Relaxed structures from a DFT study of these cases:
- HfCl4 adsorbed on a full inhibitor layer of butylphosphonic acid (bound by BuPO3H2 + OH* → PC4H10O3* + H2O; 3.4 per nm²) on amorphous TiO2 with 4.1 OH per nm²
- the reaction [C4H10O3P]H* + HfCl4 → [C4H10O3P]HfCl3* + HCl at a full inhibitor layer of butylphosphonic acid (bound by BuPO3H2 + OH* → PC4H10O3* + H2O; 3.4 per nm²) on amorphous TiO2 with 4.1 OH per nm²
- the reaction O-H* + HfCl4 → O-HfCl3* + HCl at a full inhibitor layer of butylphosphonic acid (bound by BuPO3H2 + OH* → PC4H10O3* + H2O; 3.4 per nm²) on amorphous TiO2 with 4.1 OH per nm²
- HfCl4 adsorbed on a full inhibitor layer of butylphosphonic acid (bound by BuPO3H2 + OH* → PC4H10O3* + H2O; 3.4 per nm²), less one molecule per cell, on amorphous TiO2 with 4.1 OH per nm²
- the reaction [C4H10O3P]H* + HfCl4 → [C4H10O3P]HfCl3* + HCl at a full inhibitor layer of butylphosphonic acid (bound by BuPO3H2 + OH* → PC4H10O3* + H2O; 3.4 per nm²), less one molecule per cell, on amorphous TiO2 with 4.1 OH per nm²
- the reaction O-H* + HfCl4 → O-HfCl3* + HCl at a full inhibitor layer of butylphosphonic acid (bound by BuPO3H2 + OH* → PC4H10O3* + H2O; 3.4 per nm²), less one molecule per cell, on amorphous TiO2 with 4.1 OH per nm²

They can include metastable forms and reference structures, such as a clean host or a free molecule. Learned potentials proposed many of the starting structures, and made any amorphous part.

A slab (C16H42O83P4Ti36), relaxed in r2SCAN+rVV10 with the first 47 atoms held:
181
Lattice="13 0 0 -6.5 11.2583 0 0 0 30" pbc="T T F"
O 7.145 3.862 6
O -3.152 5.491 6.403
O 4.19 3.112 6.476
O 3.922 0.177 6.751
Ti 8.773 4.061 6.781
O -2.293 8.465 6.923
O 9.6 2.466 7.042
Ti 5.65 3.967 7.07
Ti -2.344 6.75 7.475
Ti 3.905 1.723 7.724
O 5.365 5.664 7.66
Ti -2.189 10.043 7.885
O -0.652 6.258 7.987
Ti 9.406 1.253 8.396
O 8.118 4.448 8.43
O 4.618 8.38 8.356
O 4.009 11.092 8.418
O 5.609 2.754 8.466
O 7.615 0.843 8.588
O 2.293 1.978 8.579
O -0.467 9.516 8.633
O -3.709 9.711 8.83
Ti 5.281 6.845 9.042
O 4.681 0.531 9.054
O -3.212 6.684 9.059
O 7.301 7.459 9.077
O 1.489 4.777 9.332
O 6.505 10.214 9.357
Ti 4.756 9.804 9.48
Ti 6.247 1.338 9.596
Ti 8.244 5.801 9.605
Ti 0.101 5.889 9.558
Ti -5.105 9.102 9.731
O 9.809 2.031 9.945
O 3.756 6.204 9.909
Ti 1.299 1.832 10.098
Ti 0.307 9.35 10.187
O 2.165 9.78 10.227
O -0.526 1.768 10.281
O 6.402 5.481 10.282
O 0.693 7.411 10.531
Ti 2.87 4.807 10.566
O -1.097 5.112 10.661
O 4.293 3.589 10.766
O 5.373 8.192 10.752
O -0.17 11.157 10.923
O 1.778 0.325 10.963
O 6.785 2.569 11.088
O 8.878 5.016 11.146
Ti 10.99 1.416 11.197
O 1.809 3.088 11.34
O -1.359 8.974 11.339
O 4.385 10.724 11.259
Ti 5.811 4.253 11.434
O -4.471 8.797 11.444
Ti -2.462 4.946 11.807
Ti 2.683 10.108 11.941
O 10.674 3.059 12.14
O 1.987 5.529 12.107
O 8.803 0.695 12.177
O 4.709 5.615 12.319
Ti 1.527 7.31 12.279
Ti -2.904 8.591 12.266
O -2.522 6.783 12.438
Ti 5.102 7.548 12.392
O 3.143 8.162 12.352
O 0.951 9.322 12.413
Ti 7.461 1.786 12.667
Ti -0.721 10.344 12.725
Ti 2.178 0.088 12.753
O -2.683 10.522 12.816
O 6.838 7.049 12.961
O 11.925 1.201 13.085
Ti 1.913 3.403 13.212
O 6.277 3.907 13.356
O 5.521 9.072 13.437
O 6.281 0.709 13.492
O 2.26 1.663 13.578
O -2.103 4.823 13.73
O -5.522 10.413 13.718
Ti -1.424 3.026 13.826
O 0.39 6.853 13.751
O 0.302 3.673 13.928
H 0.26 5.902 13.911
O -3.769 8.222 14.003
Ti 7.326 8.43 13.996
Ti 5.354 10.871 14.033
O 8.319 2.585 14.126
Ti 4.778 5.012 14.13
O 3.256 4.087 14.244
O -0.891 9.252 14.22
O 3.569 10.607 14.18
Ti -2.963 6.463 14.327
O 4.419 6.798 14.491
O 8.558 5.532 14.913
H 7.201 0.286 15.025
Ti 7.433 4.173 15.047
O 1.614 8.689 15.216
O 10.714 2.561 15.303
Ti -0.194 8.039 15.378
O -1.794 7.019 15.488
O 7.96 0.291 15.64
O 5.899 4.976 15.648
O 6.788 7.964 15.666
O 12.337 0.126 15.759
Ti 9.061 1.879 15.778
Ti 2.705 9.884 15.864
Ti 5.121 7.384 16.087
H 3.092 1.468 16.158
O 4.243 8.914 16.252
O 8.102 3.175 16.519
O 0.522 6.249 16.483
H 4.786 1.213 16.568
H -2.26 4.923 16.703
H 2.016 6.346 16.766
O 10.129 0.506 16.866
H 3.386 3.811 16.897
O 3.024 6.384 16.948
C 3.766 1.176 16.967
P 11.685 0.556 17.126
O 0.536 3.819 17.085
O -0.331 8.857 17.082
H 3.55 0.137 17.227
H -0.059 2.969 17.287
H 8.735 6.274 17.316
H 5.022 3.597 17.495
P -0.021 5.201 17.465
O -0.864 1.887 17.632
C -1.794 5.107 17.672
O 1.98 9.735 17.663
C 3.969 3.542 17.783
O 5.161 6.683 17.932
H -2.043 7.245 17.913
H 5.629 9.592 17.87
C 3.607 2.111 18.162
P 0.637 9.259 18.233
H -0.542 11.257 18.185
H -1.944 4.195 18.261
P 3.747 6.251 18.34
C 5.682 10.578 18.324
C -2.399 6.324 18.382
C 9.077 6.318 18.354
H 2.569 2.083 18.511
H -4.171 8.463 18.513
H 6.742 10.802 18.491
H 8.701 5.41 18.838
C 3.686 4.557 18.895
O 0.556 5.552 18.887
H 4.231 1.775 18.999
H 7.401 7.54 18.986
C 8.49 7.555 19.021
C -0.167 10.655 19.017
H 0.539 6.54 19.067
O 0.875 8.101 19.199
H 2.678 4.422 19.299
H 2.219 7.624 19.312
H 8.104 0.573 19.365
H -2.049 6.341 19.419
O 3.169 7.176 19.418
H 3.872 10.344 19.467
H -1.042 10.273 19.554
C 4.923 10.593 19.649
H 4.388 4.463 19.731
C 7.221 0.247 19.927
H 11.449 0.339 20.087
H -4.205 7.625 20.069
H 5.515 8.596 20.148
H 6.667 1.157 20.183
C 5.533 9.584 20.618
H 6.589 9.833 20.772
H 1.764 9.934 20.964
C 1.156 10.81 21.21
H 9.327 0.866 21.623
H 0.272 10.426 21.731
H 3.774 9.218 21.826
C 4.814 9.525 21.957
C 8.434 0.486 22.125
H 7.825 1.346 22.414
H 4.816 10.499 22.451
H 5.289 8.808 22.629
H 2.256 11.239 23.036

A slab (C16Cl3H41HfO83P4Ti36), relaxed in r2SCAN+rVV10 with the first 47 atoms held:
184
Lattice="13 0 0 -6.5 11.2583 0 0 0 30" pbc="T T F"
O 7.145 3.862 6
O -3.152 5.491 6.403
O 4.19 3.112 6.476
O 3.922 0.177 6.751
Ti 8.773 4.061 6.781
O -2.293 8.465 6.923
O 9.6 2.466 7.042
Ti 5.65 3.967 7.069
Ti -2.344 6.75 7.475
Ti 3.905 1.723 7.724
O 5.365 5.664 7.66
Ti -2.189 10.043 7.885
O -0.652 6.258 7.987
Ti 9.406 1.253 8.396
O 8.118 4.448 8.43
O 4.618 8.38 8.356
O 4.009 11.092 8.418
O 5.609 2.754 8.466
O 7.615 0.843 8.588
O 2.293 1.978 8.579
O -0.467 9.516 8.633
O -3.709 9.711 8.83
Ti 5.281 6.845 9.042
O 4.681 0.531 9.054
O -3.212 6.684 9.059
O 7.301 7.459 9.077
O 1.489 4.777 9.332
O 6.505 10.214 9.357
Ti 4.756 9.804 9.48
Ti 6.247 1.338 9.596
Ti 8.244 5.801 9.605
Ti 0.101 5.889 9.558
Ti -5.105 9.102 9.731
O 9.809 2.031 9.945
O 3.756 6.204 9.909
Ti 1.299 1.832 10.098
Ti 0.307 9.35 10.187
O 2.165 9.78 10.227
O -0.526 1.768 10.281
O 6.402 5.481 10.282
O 0.693 7.411 10.531
Ti 2.87 4.807 10.566
O -1.097 5.112 10.661
O 4.293 3.589 10.766
O 5.373 8.192 10.752
O -0.17 11.157 10.923
O 1.778 0.325 10.963
O 6.785 2.578 11.043
O 8.888 5.007 11.141
Ti 10.999 1.418 11.2
O 1.818 3.096 11.321
O 4.381 10.719 11.265
Ti 5.82 4.26 11.427
O -4.446 8.804 11.43
O -1.351 8.971 11.363
Ti -2.458 4.924 11.816
Ti 2.667 10.107 11.9
O 2.038 5.533 12.121
O 8.773 0.651 12.167
O 10.706 3.039 12.153
Ti 1.536 7.315 12.292
Ti -2.899 8.585 12.279
O 4.815 5.649 12.395
Ti 5.118 7.594 12.421
O 3.153 8.169 12.408
O 0.957 9.307 12.427
O -2.538 6.768 12.455
Ti 7.405 1.759 12.625
Ti 2.194 0.102 12.748
Ti -0.714 10.335 12.78
O -2.686 10.507 12.837
O 6.844 7.197 13
O 12.022 1.194 13.075
Ti 1.984 3.433 13.184
O 6.427 3.886 13.29
O 6.185 0.756 13.43
O 2.301 1.681 13.547
O 5.399 9.156 13.577
O -2.138 4.794 13.75
O -5.517 10.447 13.744
Ti -1.339 3.045 13.838
O 0.465 6.888 13.806
O 0.385 3.753 13.857
H 0.372 5.934 13.99
O -3.792 8.224 14.027
O 8.403 2.45 14.069
Ti 7.333 8.535 14.092
Ti 5.379 10.958 14.138
O 3.372 4.079 14.21
Ti 4.909 4.954 14.205
Ti -3 6.444 14.327
O -0.883 9.247 14.263
O 3.564 11.075 14.503
O 4.567 6.707 14.679
O 8.513 5.508 14.939
Ti 7.569 4.01 14.974
O 10.909 2.429 15.279
Ti 9.278 1.394 15.433
O -1.806 6.992 15.45
Ti -0.21 8.04 15.459
O 1.551 8.742 15.456
O 5.999 4.491 15.689
O 6.793 8.114 15.772
O 12.441 0.09 15.874
O 7.995 0.279 15.943
H 1.955 1.506 16.198
Ti 5.09 7.606 16.171
Ti 2.489 9.966 16.298
O 4.151 9.067 16.402
H 3.602 0.962 16.517
O 8.413 3.035 16.503
O 0.429 6.241 16.485
O 0.099 3.774 16.69
H -2.528 5.107 16.843
H 1.879 6.363 16.83
H 2.598 3.927 16.899
C 2.628 1.15 16.98
H 4.232 3.319 17.032
O 2.888 6.478 16.984
O 10.246 0.476 17.064
H -0.324 2.814 17.168
O -0.461 8.727 17.24
H 2.242 0.192 17.338
P 11.798 0.491 17.253
P -0.186 5.115 17.339
H -2.904 7.917 17.262
H 8.816 6.744 17.494
C 3.315 3.493 17.598
O -0.712 1.817 17.77
C -1.933 5.198 17.753
O 5.113 6.617 17.824
H 5.999 9.576 17.897
C -3.409 7.315 18.017
O 1.724 9.726 18.028
C 2.743 2.171 18.103
H -2.032 4.236 18.277
P 3.705 6.185 18.281
Cl 6.007 1.688 18.423
Hf 7.927 2.946 18.364
C 5.858 10.516 18.429
H 1.756 2.358 18.539
P 0.454 8.95 18.473
H -4.799 8.878 18.552
C 3.595 4.467 18.749
O 0.544 5.164 18.737
C -2.416 6.349 18.663
H -6.143 10.872 18.706
H 3.37 1.779 18.909
H 0.593 6.118 19.042
C -4.065 8.232 19.036
H -1.565 6.914 19.053
H -1.126 10.589 19.09
Cl 7.352 5.014 19.2
O 0.884 7.662 19.162
H 4.514 4.211 19.285
H 2.264 7.398 19.386
H 4.016 9.961 19.415
H 2.776 4.431 19.473
H -2.892 5.902 19.54
O 3.258 7.069 19.461
H -3.33 8.877 19.525
C -0.502 9.895 19.652
C 5.021 10.3 19.687
Cl 9.534 2.143 19.828
H 8.418 7.667 19.815
H 5.793 8.328 20.045
H -1.173 9.162 20.114
H 1.069 11.249 20.245
H 4.904 11.246 20.223
C 5.689 9.27 20.594
C 0.317 10.617 20.725
H 6.707 9.606 20.823
H 1.73 9.068 21.218
H 6.142 0.038 21.258
H 3.924 8.646 21.676
C 1.004 9.704 21.732
C 4.923 9.031 21.885
H 0.267 9.026 22.177
H 2.449 11.178 22.386
H 5.432 8.304 22.52
H 4.815 9.956 22.456
C 1.705 10.506 22.82
H 0.991 11.117 23.377
H 2.218 9.856 23.53

A slab (C16H42O83P4Ti36), relaxed in r2SCAN+rVV10 with the first 47 atoms held:
181
Lattice="13 0 0 -6.5 11.2583 0 0 0 30" pbc="T T F"
O 7.145 3.862 6
O -3.152 5.491 6.403
O 4.19 3.112 6.476
O 3.922 0.177 6.751
Ti 8.773 4.061 6.781
O -2.293 8.465 6.923
O 9.6 2.466 7.042
Ti 5.65 3.967 7.07
Ti -2.344 6.75 7.475
Ti 3.905 1.723 7.724
O 5.365 5.664 7.66
Ti -2.189 10.043 7.885
O -0.652 6.258 7.987
Ti 9.406 1.253 8.396
O 8.118 4.448 8.43
O 4.618 8.38 8.356
O 4.009 11.092 8.418
O 5.609 2.754 8.466
O 7.615 0.843 8.588
O 2.293 1.978 8.579
O -0.467 9.516 8.633
O -3.709 9.711 8.83
Ti 5.281 6.845 9.042
O 4.681 0.531 9.054
O -3.212 6.684 9.059
O 7.301 7.459 9.077
O 1.489 4.777 9.332
O 6.505 10.214 9.357
Ti 4.756 9.804 9.48
Ti 6.247 1.338 9.596
Ti 8.244 5.801 9.605
Ti 0.101 5.889 9.558
Ti -5.105 9.102 9.731
O 9.809 2.031 9.945
O 3.756 6.204 9.909
Ti 1.299 1.832 10.098
Ti 0.307 9.35 10.187
O 2.165 9.78 10.227
O -0.526 1.768 10.281
O 6.402 5.481 10.282
O 0.693 7.411 10.531
Ti 2.87 4.807 10.566
O -1.097 5.112 10.661
O 4.293 3.589 10.766
O 5.373 8.192 10.752
O -0.17 11.157 10.923
O 1.778 0.325 10.963
O 6.778 2.57 11.096
O 8.88 5.016 11.146
Ti 10.989 1.419 11.197
O 1.821 3.088 11.327
O -1.367 8.975 11.336
O 4.383 10.73 11.256
Ti 5.805 4.26 11.44
O -4.464 8.801 11.445
Ti -2.463 4.95 11.81
Ti 2.687 10.107 11.942
O 10.671 3.058 12.145
O 1.982 5.528 12.102
O 8.796 0.699 12.168
O 4.698 5.611 12.312
Ti 1.523 7.308 12.285
O 3.137 8.159 12.345
Ti -2.904 8.592 12.277
Ti 5.108 7.539 12.395
O 0.947 9.323 12.411
O -2.525 6.782 12.452
Ti 7.455 1.778 12.663
Ti -0.723 10.337 12.72
Ti 2.173 0.089 12.755
O -2.686 10.525 12.822
O 6.847 7.055 12.956
O 11.922 1.198 13.099
Ti 1.909 3.408 13.193
O 6.259 3.928 13.374
O 5.526 9.083 13.421
O 6.275 0.699 13.494
O 2.25 1.667 13.574
O -2.135 4.818 13.739
O -5.526 10.421 13.732
Ti -1.438 3.032 13.83
O 0.282 3.694 13.847
O 0.399 6.831 13.773
H 0.234 5.878 13.893
O -3.775 8.22 14.017
Ti 7.32 8.432 14.008
Ti 5.357 10.866 14.033
O 8.294 2.595 14.126
Ti 4.759 5.024 14.139
O 3.547 10.603 14.125
O 3.236 4.099 14.239
O -0.909 9.22 14.203
Ti -2.98 6.46 14.339
O 4.458 6.826 14.437
O 8.537 5.54 14.938
H 7.176 0.293 15.01
Ti 7.406 4.182 15.06
O 1.595 8.69 15.165
O 10.691 2.555 15.303
Ti -0.204 8.031 15.38
O -1.787 7.003 15.493
O 7.931 0.285 15.631
O 5.864 4.97 15.679
O 6.771 7.962 15.67
O 12.296 0.06 15.785
Ti 9.037 1.887 15.769
Ti 2.694 9.893 15.777
Ti 5.092 7.393 16.085
O 4.217 8.922 16.169
H 2.414 1.198 16.271
O 8.073 3.174 16.527
H 2.186 6.225 16.57
O 0.52 6.35 16.62
O 0.186 3.896 16.705
O 3.175 6.104 16.682
O 10.083 0.515 16.835
H -2.392 5.038 16.836
H 2.824 3.596 16.946
P 11.637 0.533 17.137
H -0.256 3.027 17.075
O -0.347 8.959 17.061
H 4.642 1.924 17.186
H -3.326 11.15 17.187
C 2.747 0.894 17.268
P -0.115 5.222 17.443
H 8.685 6.424 17.416
O -0.858 1.848 17.623
O 2.033 9.666 17.622
C 3.753 1.889 17.831
C -1.873 5.252 17.771
H 1.86 0.84 17.904
C 3.176 3.295 17.936
H 5.151 4.184 17.902
H -2.079 7.396 17.941
H 6.047 0.217 17.974
O 5.031 6.847 17.974
H 5.022 9.611 18.081
P 3.745 6.019 18.184
P 0.631 9.429 18.156
C 4.209 4.308 18.445
H -2.016 4.365 18.402
C 9.039 6.503 18.45
H 6.548 10.422 18.416
C 5.461 10.557 18.39
C -2.435 6.5 18.453
H -4.211 8.651 18.543
H 2.297 3.285 18.587
H 4.101 1.56 18.817
C -0.044 10.934 18.833
H 8.373 0.635 18.886
O 0.492 5.202 18.886
H 6.608 2.396 18.981
H 8.667 5.611 18.967
H 1.36 5.675 19.032
H 7.365 7.743 19.058
C 8.456 7.759 19.082
O 2.729 6.528 19.163
H 1.516 7.793 19.265
O 0.727 8.391 19.324
C 7.504 0.534 19.543
H 4.423 4.173 19.509
H -2.057 6.553 19.479
H -0.886 10.678 19.483
H 3.864 11.231 19.671
H 8.914 2.91 19.781
C 4.921 10.959 19.763
C 6.992 1.926 19.892
H 11.943 0.59 20.127
H -4.228 7.862 20.124
H 7.857 0.025 20.446
H 4.535 8.936 20.365
C 8.088 2.797 20.489
H 6.147 1.849 20.586
H 7.72 3.795 20.732
C 5.049 9.817 20.765
H 6.104 9.537 20.863
H 8.492 2.356 21.403
H 3.416 10.436 22.047
C 4.475 10.177 22.127
H 4.993 11.037 22.559
H 4.56 9.347 22.83

A slab (C16H42O83P4Ti36), relaxed in r2SCAN+rVV10 with the first 47 atoms held:
181
Lattice="13 0 0 -6.5 11.2583 0 0 0 30" pbc="T T F"
O 7.145 3.862 6
O -3.152 5.491 6.403
O 4.19 3.112 6.476
O 3.922 0.177 6.751
Ti 8.773 4.061 6.781
O -2.293 8.465 6.923
O 9.6 2.466 7.042
Ti 5.65 3.967 7.07
Ti -2.344 6.75 7.475
Ti 3.905 1.723 7.724
O 5.365 5.664 7.66
Ti -2.189 10.043 7.885
O -0.652 6.258 7.987
Ti 9.406 1.253 8.396
O 8.118 4.448 8.43
O 4.618 8.38 8.356
O 4.009 11.092 8.418
O 5.609 2.754 8.466
O 7.615 0.843 8.588
O 2.293 1.978 8.579
O -0.467 9.516 8.633
O -3.709 9.711 8.83
Ti 5.281 6.845 9.042
O 4.681 0.531 9.054
O -3.212 6.684 9.059
O 7.301 7.459 9.077
O 1.489 4.777 9.332
O 6.505 10.214 9.357
Ti 4.756 9.804 9.48
Ti 6.247 1.338 9.596
Ti 8.244 5.801 9.605
Ti 0.101 5.889 9.558
Ti -5.105 9.102 9.731
O 9.809 2.031 9.945
O 3.756 6.204 9.909
Ti 1.299 1.832 10.098
Ti 0.307 9.35 10.187
O 2.165 9.78 10.227
O -0.526 1.768 10.281
O 6.402 5.481 10.282
O 0.693 7.411 10.531
Ti 2.87 4.807 10.566
O -1.097 5.112 10.661
O 4.293 3.589 10.766
O 5.373 8.192 10.752
O -0.17 11.157 10.923
O 1.778 0.325 10.963
O 6.777 2.573 11.1
O 8.879 5.018 11.147
Ti 10.989 1.418 11.196
O 1.817 3.087 11.33
O -1.364 8.974 11.337
O 4.385 10.728 11.256
Ti 5.803 4.263 11.443
O -4.466 8.8 11.447
Ti -2.463 4.949 11.808
Ti 2.688 10.106 11.943
O 10.671 3.058 12.141
O 1.98 5.531 12.096
O 8.799 0.699 12.169
O 4.697 5.614 12.315
Ti 1.524 7.307 12.283
O 3.139 8.16 12.343
Ti -2.902 8.59 12.276
Ti 5.103 7.542 12.393
O 0.949 9.323 12.411
O -2.52 6.782 12.451
Ti 7.457 1.777 12.663
Ti -0.72 10.334 12.722
Ti 2.176 0.087 12.752
O -2.684 10.522 12.823
O 6.844 7.05 12.957
O 11.923 1.199 13.095
Ti 1.903 3.397 13.198
O 6.255 3.935 13.383
O 5.528 9.079 13.42
O 6.274 0.698 13.492
O 2.251 1.66 13.581
O -2.131 4.818 13.735
O -5.526 10.418 13.723
Ti -1.438 3.03 13.827
O 0.403 6.825 13.769
O 0.281 3.692 13.865
H 0.247 5.872 13.894
O -3.769 8.219 14.017
Ti 7.325 8.429 13.997
Ti 5.36 10.865 14.027
O 8.293 2.601 14.122
Ti 4.756 5.031 14.144
O 3.552 10.6 14.123
O 3.235 4.103 14.219
O -0.903 9.212 14.204
Ti -2.97 6.46 14.341
O 4.433 6.826 14.448
O 8.546 5.54 14.936
H 7.177 0.298 15.003
Ti 7.404 4.193 15.062
O 1.598 8.692 15.166
O 10.69 2.563 15.301
Ti -0.192 8.02 15.376
O -1.772 6.987 15.497
O 7.935 0.291 15.62
O 5.875 5.008 15.682
O 6.779 7.97 15.664
O 12.299 0.065 15.776
Ti 9.033 1.892 15.764
Ti 2.7 9.892 15.779
Ti 5.112 7.385 16.081
O 4.209 8.905 16.171
H 2.745 0.826 16.307
O 8.067 3.178 16.525
H 3.114 3.264 16.578
H 2.265 6.121 16.629
O 0.574 6.33 16.614
O 10.085 0.516 16.825
O 0.334 3.863 16.774
H -2.297 4.992 16.813
O 3.242 5.942 16.759
H 4.567 2.399 17.04
P 11.637 0.541 17.126
H -0.17 3.013 17.101
O -0.349 8.939 17.059
C 2.743 1.273 17.304
C 3.521 2.581 17.326
H 8.772 6.41 17.38
P -0.032 5.204 17.459
H 1.702 1.438 17.592
O -0.87 1.863 17.607
O 2.015 9.699 17.618
C -1.794 5.195 17.759
H 5.952 0.204 17.944
H 3.172 0.545 18
O 5.055 6.925 17.985
H -1.994 7.336 17.97
P 0.613 9.448 18.146
H 5.11 9.604 18.05
H 5.342 4.295 18.227
P 3.809 6.058 18.261
H -1.937 4.297 18.375
C 9.108 6.45 18.422
H 6.571 10.508 18.445
C 5.479 10.573 18.38
C -2.366 6.432 18.454
H -4.117 8.596 18.59
C 3.499 3.244 18.7
H 8.278 0.729 18.799
C 4.425 4.465 18.799
C -0.1 10.948 18.8
H 6.41 2.39 18.94
O 0.556 5.241 18.912
H 8.718 5.545 18.901
H 2.47 3.505 18.97
H 7.436 7.69 19.04
H 1.405 5.752 19.053
C 8.527 7.69 19.088
O 2.756 6.616 19.172
H 1.522 7.85 19.282
O 0.725 8.436 19.336
H 3.831 2.516 19.448
C 7.431 0.592 19.479
H -2.009 6.46 19.488
H -0.917 10.673 19.475
H 8.711 3.057 19.619
H 3.793 11.1 19.611
C 4.868 10.932 19.735
C 6.862 1.957 19.838
H 4.73 4.646 19.835
H 11.795 0.611 20.102
H -4.179 7.75 20.139
H 7.831 0.101 20.372
C 7.933 2.898 20.371
H 4.651 8.889 20.356
H 6.056 1.843 20.572
H 7.518 3.874 20.631
C 5.08 9.816 20.752
H 6.155 9.633 20.866
H 8.412 2.489 21.264
H 3.381 10.292 22.009
C 4.459 10.14 22.103
H 4.886 11.053 22.524
H 4.619 9.334 22.82

A slab (C16Cl4H42HfO83P4Ti36), relaxed in r2SCAN+rVV10 with the first 47 atoms held:
186
Lattice="13 0 0 -6.5 11.2583 0 0 0 30" pbc="T T F"
O 7.145 3.862 6
O -3.152 5.491 6.403
O 4.19 3.112 6.476
O 3.922 0.177 6.751
Ti 8.773 4.061 6.781
O -2.293 8.465 6.923
O 9.6 2.466 7.042
Ti 5.65 3.967 7.07
Ti -2.344 6.75 7.475
Ti 3.905 1.723 7.724
O 5.365 5.664 7.66
Ti -2.189 10.043 7.885
O -0.652 6.258 7.987
Ti 9.406 1.253 8.396
O 8.118 4.448 8.43
O 4.618 8.38 8.356
O 4.009 11.092 8.418
O 5.609 2.754 8.466
O 7.615 0.843 8.588
O 2.293 1.978 8.579
O -0.467 9.516 8.633
O -3.709 9.711 8.83
Ti 5.281 6.845 9.042
O 4.681 0.531 9.054
O -3.212 6.684 9.059
O 7.301 7.459 9.077
O 1.489 4.777 9.332
O 6.505 10.214 9.357
Ti 4.756 9.804 9.48
Ti 6.247 1.338 9.596
Ti 8.244 5.801 9.605
Ti 0.101 5.889 9.558
Ti -5.105 9.102 9.731
O 9.809 2.031 9.945
O 3.756 6.204 9.909
Ti 1.299 1.832 10.098
Ti 0.307 9.35 10.187
O 2.165 9.78 10.227
O -0.526 1.768 10.281
O 6.402 5.481 10.282
O 0.693 7.411 10.531
Ti 2.87 4.807 10.566
O -1.097 5.112 10.661
O 4.293 3.589 10.766
O 5.373 8.192 10.752
O -0.17 11.157 10.923
O 1.778 0.325 10.963
O 6.782 2.562 11.093
O 8.881 5.019 11.148
Ti 10.99 1.418 11.2
O 1.804 3.093 11.33
O -1.383 8.983 11.299
O 4.377 10.727 11.255
Ti 5.811 4.254 11.431
O -4.452 8.807 11.447
Ti -2.461 4.952 11.811
Ti 2.683 10.096 11.937
O 10.684 3.059 12.143
O 1.977 5.531 12.099
O 8.801 0.684 12.193
O 4.709 5.632 12.305
Ti 1.513 7.306 12.299
Ti -2.887 8.596 12.287
Ti 5.105 7.564 12.4
O 3.132 8.16 12.359
O 0.939 9.322 12.4
O -2.515 6.784 12.454
Ti 7.456 1.771 12.67
Ti -0.734 10.35 12.691
Ti 2.164 0.085 12.754
O -2.689 10.548 12.802
O 6.835 7.064 12.976
O 11.907 1.192 13.115
Ti 1.896 3.406 13.196
O 6.272 3.924 13.348
O 5.516 9.092 13.443
O 6.279 0.686 13.503
O 2.249 1.667 13.561
O -2.125 4.818 13.736
Ti -1.438 3.029 13.841
O 0.432 6.83 13.81
O -5.528 10.423 13.754
O 0.291 3.672 13.925
H 0.259 5.881 13.944
O -3.782 8.215 14.024
Ti 7.32 8.442 14.021
O 8.296 2.584 14.124
Ti 4.77 5.029 14.108
O -0.983 9.144 14.091
Ti 5.353 10.877 14.084
O 3.258 4.091 14.196
O 3.563 10.592 14.23
Ti -2.967 6.462 14.345
O 4.431 6.817 14.487
O 8.553 5.54 14.946
H 7.184 0.273 15.031
Ti 7.424 4.179 15.039
O 1.561 8.742 15.167
O 10.678 2.559 15.304
Ti -0.239 8.093 15.376
O -1.777 6.993 15.505
O 5.879 4.966 15.638
O 7.934 0.285 15.657
O 6.756 7.987 15.69
O 12.278 0.078 15.833
Ti 9.035 1.88 15.786
Ti 2.683 9.873 15.869
H 2.092 0.999 15.972
Ti 5.11 7.362 16.108
O 4.156 8.839 16.328
H 3.088 3.358 16.399
O 8.055 3.172 16.519
H 4.46 1.359 16.831
O 3.081 5.988 16.838
O 0.48 6.59 16.787
O -0.518 9.308 16.845
O 10.065 0.527 16.884
H 2.104 6.245 16.857
H -3.839 10.9 16.949
C 2.407 0.705 16.975
O 0.217 4.152 17.029
H -2.381 5.194 17.026
P 11.627 0.599 17.179
H -0.253 3.285 17.297
C 3.252 3.034 17.428
C 3.577 1.549 17.454
H 5.309 3.763 17.537
H 1.553 0.845 17.64
O -0.909 1.944 17.608
H 8.552 6.428 17.553
H 6.378 0.724 17.696
P -0.139 5.51 17.698
O 1.872 9.631 17.681
O 5.169 6.531 17.895
H -2.283 7.625 17.91
H 2.311 3.199 17.955
C -1.911 5.5 17.963
P 0.39 9.704 18.025
C 4.362 3.879 18.066
P 3.957 5.619 18.101
H 5.028 9.701 18.164
H -4.502 8.761 18.444
H 3.842 1.262 18.476
C -2.558 6.764 18.523
H 6.563 10.51 18.458
C 5.477 10.651 18.452
C 6.496 0.096 18.581
C 8.921 6.643 18.563
H -2.044 4.659 18.658
H 8.53 0.664 18.944
H 5.528 0.05 19.086
H 7.082 2.711 19.055
H 4.523 3.587 19.11
O 0.502 5.637 19.094
H 7.173 7.805 19.116
C 8.258 7.909 19.087
H 8.637 5.783 19.182
O -0.004 8.711 19.162
O 3.216 5.905 19.403
C 7.583 0.673 19.491
H -2.169 6.962 19.526
H 10.415 0.096 19.765
C 4.974 11.082 19.83
C 7.28 2.097 19.94
H 0.623 8.482 19.884
H 9.342 2.736 20.107
H -4.397 8.146 20.096
H 12.009 0.721 20.154
H 7.727 0.031 20.368
Cl 1.363 2.997 20.422
H 6.367 2.11 20.546
H 4.614 9.071 20.497
C 8.439 2.699 20.724
Hf 1.756 5.412 20.682
H 6.189 9.701 20.945
C 5.13 9.968 20.859
H 8.214 3.714 21.056
H 8.669 2.101 21.61
Cl 1.364 7.629 21.574
H -0.279 3.711 21.713
Cl -0.567 4.904 22.175
C 4.578 10.361 22.222
H 3.514 10.605 22.153
Cl 3.283 4.913 22.43
H 5.096 11.238 22.618
H 4.684 9.552 22.945
